Relaxed structures: P-4m2 InGaP2(100) [zincblende (110)] on I-42d CuInS2(101)

3 cells of InGaP2(100) on 2 of CuInS2(101), with [001] along [010]; the film is strained by +3.6% and −3.7% in the plane and +0.6% along its normal. The learned potential PET-MAD placed the film on the substrate, for up to three pairs of terminations. DFT then relaxed up to 6 Å on each side of the interface, with the rest of the substrate held and the rest of the film rigid, and the same atoms of each slab alone.

The interface (20 Cu, 18 Ga, 38 In, 36 P and 40 S atoms), relaxed in r2SCAN+rVV10:
152
Lattice="5.4971 0 0 0 12.3887 0 0 0 61.44" pbc="T T F"
S 1.465 2.058 6.859
S 4.213 8.253 6.859
Cu 5.491 0.662 7.496
Cu 2.743 6.857 7.496
Cu 0.31 3.42 8.147
Cu 3.058 9.614 8.147
S 1.242 5.568 8.326
S 3.99 11.762 8.326
In 2.645 1.441 8.907
In 5.393 7.635 8.907
S 4.224 3.237 9.691
S 1.476 9.432 9.691
In 2.75 5.154 10.275
In 0.001 11.348 10.275
S 1.394 0.859 11.014
S 4.143 7.053 11.014
Cu 0.013 2.629 11.497
Cu 2.761 8.823 11.497
S 1.215 4.486 12.109
S 3.963 10.68 12.109
Cu 2.748 0.145 12.725
Cu 0 6.339 12.725
S 4.123 1.927 13.197
S 1.374 8.122 13.197
In 2.748 3.852 13.956
In 0 10.046 13.956
S 4.282 5.705 14.572
S 1.534 11.899 14.572
In 0 1.364 15.188
In 2.748 7.559 15.188
S 1.374 3.289 15.947
S 4.123 9.483 15.947
Cu 0 5.071 16.419
Cu 2.748 11.266 16.419
S 3.963 0.73 17.035
S 1.215 6.925 17.035
Cu 2.748 2.584 17.651
Cu 0 8.778 17.651
S 4.123 4.367 18.124
S 1.374 10.561 18.124
In 0 0.097 18.883
In 2.748 6.291 18.883
S 1.534 1.95 19.498
S 4.282 8.144 19.498
In 0 3.803 20.114
In 2.748 9.998 20.114
S 1.374 5.728 20.873
S 4.123 11.922 20.873
Cu 2.748 1.316 21.346
Cu 0 7.51 21.346
S 3.963 3.17 21.962
S 1.215 9.364 21.962
Cu 2.748 5.023 22.577
Cu 0 11.217 22.577
S 1.374 0.611 23.05
S 4.123 6.806 23.05
In 0 2.536 23.809
In 2.748 8.73 23.809
S 1.534 4.389 24.425
S 4.282 10.584 24.425
In 2.748 0.048 25.04
In 0 6.243 25.04
S 4.1 2.004 25.746
S 1.41 8.117 25.848
Cu 0.022 9.901 26.232
Cu 2.743 3.771 26.289
S 3.958 5.619 26.919
S 1.196 11.776 26.863
Cu 0.095 1.35 27.343
Cu 2.669 7.382 27.682
S 4.085 9.22 27.905
S 1.464 3.034 28.039
In 2.861 11.292 28.646
In 0.012 4.883 28.69
S 4.262 0.804 29.101
S 1.454 6.691 29.612
In 5.473 8.696 29.83
In 2.499 2.144 30.238
S 3.888 4.418 30.608
S 1.899 10.138 30.617
P 4.855 0.102 32.196
Ga 0.883 1.911 32.331
P 5.211 4.195 32.261
P 5.016 8.438 32.312
Ga 0.697 6.398 32.476
Ga 0.686 10.608 32.578
In 3.598 4.212 34.295
P 2.112 6.277 34.35
In 3.463 8.411 34.325
In 3.642 0.165 34.353
P 2.087 2.186 34.375
P 2.107 10.515 34.448
P 5.073 4.254 36.35
P 5.053 8.378 36.323
P 5.095 0.139 36.407
Ga 0.834 2.195 36.381
Ga 0.802 6.317 36.376
Ga 0.805 10.454 36.4
In 3.562 0.127 38.385
P 2.099 2.195 38.383
In 3.562 4.257 38.385
P 2.099 6.325 38.383
In 3.562 8.386 38.385
P 2.099 10.454 38.383
P 5.084 0.118 40.389
Ga 0.822 2.185 40.387
P 5.084 4.247 40.389
Ga 0.822 6.314 40.387
P 5.084 8.377 40.389
Ga 0.822 10.444 40.387
In 3.562 0.127 42.393
P 2.099 2.195 42.391
In 3.562 4.257 42.393
P 2.099 6.325 42.391
In 3.562 8.386 42.393
P 2.099 10.454 42.391
P 5.084 0.118 44.397
Ga 0.822 2.185 44.395
P 5.084 4.247 44.397
Ga 0.822 6.314 44.395
P 5.084 8.377 44.397
Ga 0.822 10.444 44.395
In 3.562 0.127 46.401
P 2.099 2.195 46.399
In 3.562 4.257 46.401
P 2.099 6.325 46.399
In 3.562 8.386 46.401
P 2.099 10.454 46.399
P 5.084 0.118 48.404
Ga 0.822 2.185 48.403
P 5.084 4.247 48.404
Ga 0.822 6.314 48.403
P 5.084 8.377 48.404
Ga 0.822 10.444 48.403
In 3.557 0.122 50.393
P 2.077 2.187 50.419
In 3.557 4.251 50.393
P 2.077 6.316 50.419
In 3.557 8.381 50.393
P 2.077 10.446 50.419
P 5.069 0.121 52.444
P 5.069 4.251 52.444
P 5.069 8.38 52.444
Ga 0.819 2.187 52.461
Ga 0.819 6.317 52.461
Ga 0.819 10.446 52.461
In 3.172 0.123 54.069
In 3.172 4.252 54.069
In 3.172 8.382 54.069
P 1.872 2.186 54.596
P 1.872 6.316 54.596
P 1.872 10.445 54.596

The strained slab of P-4m2 InGaP2(100) [zincblende (110)] alone (18 Ga, 18 In and 36 P atoms), relaxed in r2SCAN+rVV10:
72
Lattice="5.4971 0 0 0 12.3887 0 0 0 35.84" pbc="T T F"
P 4.936 0.125 6.652
P 4.936 4.253 6.652
P 4.937 8.383 6.653
Ga 0.431 2.189 7.353
Ga 0.431 6.318 7.353
Ga 0.43 10.449 7.354
In 3.567 0.124 8.82
In 3.567 4.254 8.821
In 3.568 8.384 8.821
P 2.095 2.189 9
P 2.095 6.319 9
P 2.095 10.448 9
P 5.038 0.124 10.918
P 5.038 4.254 10.918
P 5.038 8.383 10.919
Ga 0.788 2.189 10.991
Ga 0.789 6.319 10.991
Ga 0.788 10.448 10.992
In 3.549 0.123 12.968
P 2.086 2.191 12.966
In 3.549 4.253 12.968
P 2.086 6.321 12.966
In 3.549 8.382 12.968
P 2.086 10.45 12.966
P 5.071 0.114 14.972
Ga 0.809 2.18 14.97
P 5.071 4.243 14.972
Ga 0.809 6.31 14.97
P 5.071 8.373 14.972
Ga 0.809 10.44 14.97
In 3.549 0.123 16.976
P 2.086 2.191 16.974
In 3.549 4.253 16.976
P 2.086 6.321 16.974
In 3.549 8.382 16.976
P 2.086 10.45 16.974
P 5.071 0.114 18.979
Ga 0.809 2.18 18.978
P 5.071 4.243 18.979
Ga 0.809 6.31 18.978
P 5.071 8.373 18.979
Ga 0.809 10.44 18.978
In 3.549 0.123 20.983
P 2.086 2.191 20.982
In 3.549 4.253 20.983
P 2.086 6.321 20.982
In 3.549 8.382 20.983
P 2.086 10.45 20.982
P 5.071 0.114 22.987
Ga 0.809 2.18 22.985
P 5.071 4.243 22.987
Ga 0.809 6.31 22.985
P 5.071 8.373 22.987
Ga 0.809 10.44 22.985
In 3.544 0.118 24.976
P 2.064 2.182 25.001
In 3.544 4.247 24.976
P 2.064 6.312 25.001
In 3.544 8.377 24.976
P 2.064 10.442 25.001
P 5.056 0.117 27.026
Ga 0.806 2.183 27.044
P 5.056 4.247 27.026
Ga 0.806 6.312 27.044
P 5.056 8.376 27.026
Ga 0.806 10.442 27.044
In 3.159 0.119 28.651
In 3.159 4.248 28.651
In 3.159 8.378 28.651
P 1.859 2.182 29.179
P 1.859 6.312 29.179
P 1.859 10.441 29.179

The interface (20 Cu, 18 Ga, 38 In, 36 P and 40 S atoms), relaxed in r2SCAN+rVV10:
152
Lattice="5.4971 0 0 0 12.3887 0 0 0 61.44" pbc="T T F"
S 1.465 2.058 6.771
S 4.213 8.253 6.771
Cu 5.491 0.662 7.408
Cu 2.743 6.857 7.408
Cu 0.31 3.42 8.059
Cu 3.058 9.614 8.059
S 1.242 5.568 8.238
S 3.99 11.762 8.238
In 2.645 1.441 8.819
In 5.393 7.635 8.819
S 4.224 3.237 9.602
S 1.476 9.432 9.602
In 2.75 5.154 10.187
In 0.001 11.348 10.187
S 1.394 0.859 10.926
S 4.143 7.053 10.926
Cu 0.013 2.629 11.409
Cu 2.761 8.823 11.409
S 1.215 4.486 12.021
S 3.963 10.68 12.021
Cu 2.748 0.145 12.636
Cu 0 6.339 12.636
S 4.123 1.927 13.109
S 1.374 8.122 13.109
In 2.748 3.852 13.868
In 0 10.046 13.868
S 4.282 5.705 14.484
S 1.534 11.899 14.484
In 0 1.364 15.1
In 2.748 7.559 15.1
S 1.374 3.289 15.858
S 4.123 9.483 15.858
Cu 0 5.071 16.331
Cu 2.748 11.266 16.331
S 3.963 0.73 16.947
S 1.215 6.925 16.947
Cu 2.748 2.584 17.563
Cu 0 8.778 17.563
S 4.123 4.367 18.035
S 1.374 10.561 18.035
In 0 0.097 18.794
In 2.748 6.291 18.794
S 1.534 1.95 19.41
S 4.282 8.144 19.41
In 0 3.803 20.026
In 2.748 9.998 20.026
S 1.374 5.728 20.785
S 4.123 11.922 20.785
Cu 2.748 1.316 21.257
Cu 0 7.51 21.257
S 3.963 3.17 21.873
S 1.215 9.364 21.873
Cu 2.748 5.023 22.489
Cu 0 11.217 22.489
S 1.374 0.611 22.962
S 4.123 6.806 22.962
In 0 2.536 23.721
In 2.748 8.73 23.721
S 1.534 4.389 24.336
S 4.282 10.584 24.336
In 2.748 0.048 24.952
In 0 6.243 24.952
S 4.101 2.003 25.667
S 1.417 8.11 25.758
Cu 0.034 9.896 26.137
Cu 2.753 3.782 26.187
S 1.181 11.797 26.74
S 3.974 5.608 26.862
Cu 0.081 1.37 27.288
Cu 2.682 7.375 27.587
S 4.094 9.202 27.791
S 1.468 3.061 27.932
In 2.862 11.283 28.477
In 5.478 4.855 28.683
S 4.353 0.704 29.068
S 1.378 6.751 29.529
In 5.313 8.764 29.849
In 2.576 2.117 30.073
S 1.835 10.151 30.39
S 3.865 4.426 30.637
In 0.965 6.438 32.228
P 4.647 0.19 32.325
In 0.926 1.953 32.264
P 5.148 4.232 32.348
P 4.97 8.474 32.366
In 0.748 10.705 32.601
P 2.485 6.35 34.237
P 2.423 2.27 34.318
Ga 3.712 4.284 34.316
Ga 3.623 8.457 34.331
Ga 3.75 0.249 34.432
P 2.478 10.552 34.394
In 0.943 2.279 36.345
P 4.957 4.329 36.341
In 0.952 6.378 36.301
P 4.947 8.43 36.326
P 4.993 0.204 36.422
In 0.918 10.499 36.365
Ga 3.684 0.191 38.36
P 2.448 2.253 38.361
Ga 3.684 4.32 38.36
P 2.448 6.383 38.361
Ga 3.684 8.45 38.36
P 2.448 10.513 38.361
P 4.96 0.201 40.364
In 0.926 2.263 40.366
P 4.96 4.331 40.364
In 0.926 6.393 40.366
P 4.96 8.46 40.364
In 0.926 10.522 40.366
Ga 3.684 0.191 42.367
P 2.448 2.253 42.369
Ga 3.684 4.32 42.367
P 2.448 6.383 42.369
Ga 3.684 8.45 42.367
P 2.448 10.513 42.369
P 4.96 0.201 44.371
In 0.926 2.263 44.373
P 4.96 4.331 44.371
In 0.926 6.393 44.373
P 4.96 8.46 44.371
In 0.926 10.522 44.373
Ga 3.684 0.191 46.375
P 2.448 2.253 46.377
Ga 3.684 4.32 46.375
P 2.448 6.383 46.377
Ga 3.684 8.45 46.375
P 2.448 10.513 46.377
P 4.96 0.201 48.379
In 0.926 2.263 48.381
P 4.96 4.331 48.379
In 0.926 6.393 48.381
P 4.96 8.46 48.379
In 0.926 10.522 48.381
Ga 3.665 0.203 50.355
P 2.414 2.267 50.422
Ga 3.665 4.332 50.355
P 2.414 6.396 50.422
Ga 3.665 8.462 50.355
P 2.414 10.526 50.422
P 4.969 0.202 52.348
P 4.969 4.331 52.348
P 4.969 8.461 52.348
In 0.94 2.266 52.516
In 0.94 6.396 52.516
In 0.94 10.525 52.516
Ga 3.322 0.202 54.006
Ga 3.322 4.332 54.006
Ga 3.322 8.461 54.006
P 2.31 2.265 54.685
P 2.31 6.395 54.685
P 2.31 10.524 54.685

The strained slab of P-4m2 InGaP2(100) [zincblende (110)] alone (18 Ga, 18 In and 36 P atoms), relaxed in r2SCAN+rVV10:
72
Lattice="5.4971 0 0 0 12.3887 0 0 0 35.84" pbc="T T F"
P 4.733 0.19 6.665
P 4.733 4.32 6.665
P 4.732 8.449 6.665
In 0.538 2.255 7.191
In 0.538 6.384 7.191
In 0.538 10.513 7.191
Ga 3.688 0.19 8.788
P 2.436 2.255 8.816
Ga 3.687 4.319 8.787
P 2.436 6.384 8.816
Ga 3.687 8.449 8.787
P 2.436 10.514 8.816
P 4.932 0.19 10.84
P 4.932 4.32 10.84
P 4.932 8.449 10.84
In 0.914 2.255 10.856
In 0.915 6.385 10.856
In 0.914 10.514 10.856
Ga 3.677 0.189 12.854
P 2.441 2.251 12.856
Ga 3.677 4.318 12.854
P 2.441 6.381 12.856
Ga 3.677 8.448 12.854
P 2.441 10.511 12.856
P 4.953 0.199 14.858
In 0.92 2.261 14.86
P 4.953 4.329 14.858
In 0.92 6.391 14.86
P 4.953 8.458 14.858
In 0.92 10.52 14.86
Ga 3.677 0.189 16.862
P 2.441 2.251 16.864
Ga 3.677 4.318 16.862
P 2.441 6.381 16.864
Ga 3.677 8.448 16.862
P 2.441 10.511 16.864
P 4.953 0.199 18.866
In 0.92 2.261 18.868
P 4.953 4.329 18.866
In 0.92 6.391 18.868
P 4.953 8.458 18.866
In 0.92 10.52 18.868
Ga 3.677 0.189 20.87
P 2.441 2.251 20.871
Ga 3.677 4.318 20.87
P 2.441 6.381 20.871
Ga 3.677 8.448 20.87
P 2.441 10.511 20.871
P 4.953 0.199 22.874
In 0.92 2.261 22.875
P 4.953 4.329 22.874
In 0.92 6.391 22.875
P 4.953 8.458 22.874
In 0.92 10.52 22.875
Ga 3.658 0.201 24.85
Ga 3.658 4.33 24.85
Ga 3.658 8.46 24.85
P 2.408 2.264 24.917
P 2.408 6.394 24.917
P 2.408 10.524 24.917
P 4.963 0.2 26.843
P 4.963 4.329 26.843
P 4.963 8.459 26.843
In 0.933 2.264 27.011
In 0.933 6.394 27.011
In 0.933 10.523 27.011
Ga 3.315 0.2 28.501
Ga 3.315 4.33 28.501
Ga 3.315 8.459 28.501
P 2.303 2.263 29.18
P 2.303 6.393 29.18
P 2.303 10.522 29.18

The interface (20 Cu, 18 Ga, 38 In, 36 P and 40 S atoms), relaxed in r2SCAN+rVV10:
152
Lattice="5.4971 0 0 0 12.3887 0 0 0 61.44" pbc="T T F"
S 1.353 5.666 6.703
S 4.101 11.86 6.703
S 4.359 3.288 7.904
S 1.611 9.483 7.904
In 3.139 1.217 7.988
In 0.39 7.411 7.988
In 2.766 5.019 8.569
In 0.017 11.214 8.569
S 1.266 0.827 9.486
S 4.014 7.021 9.486
Cu 5.394 2.672 9.844
Cu 2.646 8.867 9.844
S 1.237 4.461 10.488
S 3.985 10.655 10.488
Cu 2.767 0.115 11.09
Cu 0.018 6.309 11.09
S 4.109 1.922 11.599
S 1.361 8.117 11.599
In 2.748 3.852 12.347
In 0 10.046 12.347
S 4.282 5.705 12.963
S 1.534 11.899 12.963
In 0 1.364 13.579
In 2.748 7.559 13.579
S 1.374 3.289 14.338
S 4.123 9.483 14.338
Cu 0 5.071 14.81
Cu 2.748 11.266 14.81
S 3.963 0.73 15.426
S 1.215 6.925 15.426
Cu 2.748 2.584 16.042
Cu 0 8.778 16.042
S 4.123 4.367 16.515
S 1.374 10.561 16.515
In 0 0.097 17.274
In 2.748 6.291 17.274
S 1.534 1.95 17.89
S 4.282 8.144 17.89
In 0 3.803 18.505
In 2.748 9.998 18.505
S 1.374 5.728 19.264
S 4.123 11.922 19.264
Cu 2.748 1.316 19.737
Cu 0 7.51 19.737
S 3.963 3.17 20.353
S 1.215 9.364 20.353
Cu 2.748 5.023 20.968
Cu 0 11.217 20.968
S 1.374 0.611 21.441
S 4.123 6.806 21.441
In 0 2.536 22.2
In 2.748 8.73 22.2
S 1.534 4.389 22.816
S 4.282 10.584 22.816
In 2.748 0.048 23.432
In 0 6.243 23.432
S 4.123 1.972 24.19
S 1.374 8.167 24.19
Cu 2.748 3.755 24.663
Cu 0 9.95 24.663
S 3.963 5.609 25.279
S 1.215 11.803 25.279
Cu 5.447 1.222 25.907
Cu 2.808 7.527 25.892
S 1.419 2.973 26.341
S 4.149 9.282 26.471
In 0.14 4.972 26.962
In 2.718 11.203 27.186
S 1.371 6.97 27.631
S 4.381 0.544 27.799
In 2.98 2.482 28.21
In 5.266 8.703 28.661
Cu 2.936 6.111 28.942
S 4.347 4.424 28.977
S 1.262 10.781 29.222
S 3.372 7.912 30.196
S 1.972 2.186 30.415
Cu 0.919 0.162 30.519
Cu 0.471 3.813 30.489
Cu 1.621 9.199 30.817
In 3.748 2.585 32.334
P 5.215 0.499 32.362
P 5.264 4.666 32.378
In 4.092 6.865 32.432
P 0.15 8.852 32.468
In 4.053 10.75 32.744
P 2.357 6.739 34.316
Ga 0.99 0.568 34.37
P 2.252 2.602 34.359
Ga 1.025 4.668 34.364
P 2.279 10.892 34.471
Ga 1.153 8.797 34.554
P 5.299 0.572 36.43
In 3.799 2.623 36.376
P 5.31 4.673 36.417
In 3.814 6.709 36.392
In 3.86 10.9 36.45
P 5.274 8.791 36.46
Ga 1.077 0.549 38.428
P 2.313 2.612 38.43
Ga 1.077 4.679 38.428
P 2.313 6.741 38.43
Ga 1.077 8.808 38.428
P 2.313 10.871 38.43
P 5.298 0.56 40.432
In 3.835 2.622 40.434
P 5.298 4.689 40.432
In 3.835 6.751 40.434
P 5.298 8.819 40.432
In 3.835 10.881 40.434
Ga 1.077 0.549 42.435
P 2.313 2.612 42.437
Ga 1.077 4.679 42.435
P 2.313 6.741 42.437
Ga 1.077 8.808 42.435
P 2.313 10.871 42.437
P 5.298 0.56 44.44
In 3.835 2.622 44.441
P 5.298 4.689 44.44
In 3.835 6.751 44.441
P 5.298 8.819 44.44
In 3.835 10.881 44.441
Ga 1.077 0.549 46.443
P 2.313 2.612 46.445
Ga 1.077 4.679 46.443
P 2.313 6.741 46.445
Ga 1.077 8.808 46.443
P 2.313 10.871 46.445
P 5.298 0.56 48.447
In 3.835 2.622 48.449
P 5.298 4.689 48.447
In 3.835 6.751 48.449
P 5.298 8.819 48.447
In 3.835 10.881 48.449
Ga 1.096 0.561 50.423
Ga 1.096 4.691 50.423
Ga 1.096 8.82 50.423
P 2.347 2.625 50.49
P 2.347 6.755 50.49
P 2.347 10.884 50.49
P 5.289 0.56 52.416
P 5.289 4.689 52.416
P 5.289 8.819 52.416
In 3.821 2.625 52.584
In 3.821 6.754 52.584
In 3.821 10.884 52.584
Ga 1.439 0.561 54.074
Ga 1.439 4.69 54.074
Ga 1.439 8.82 54.074
P 2.451 2.623 54.753
P 2.451 6.753 54.753
P 2.451 10.883 54.753
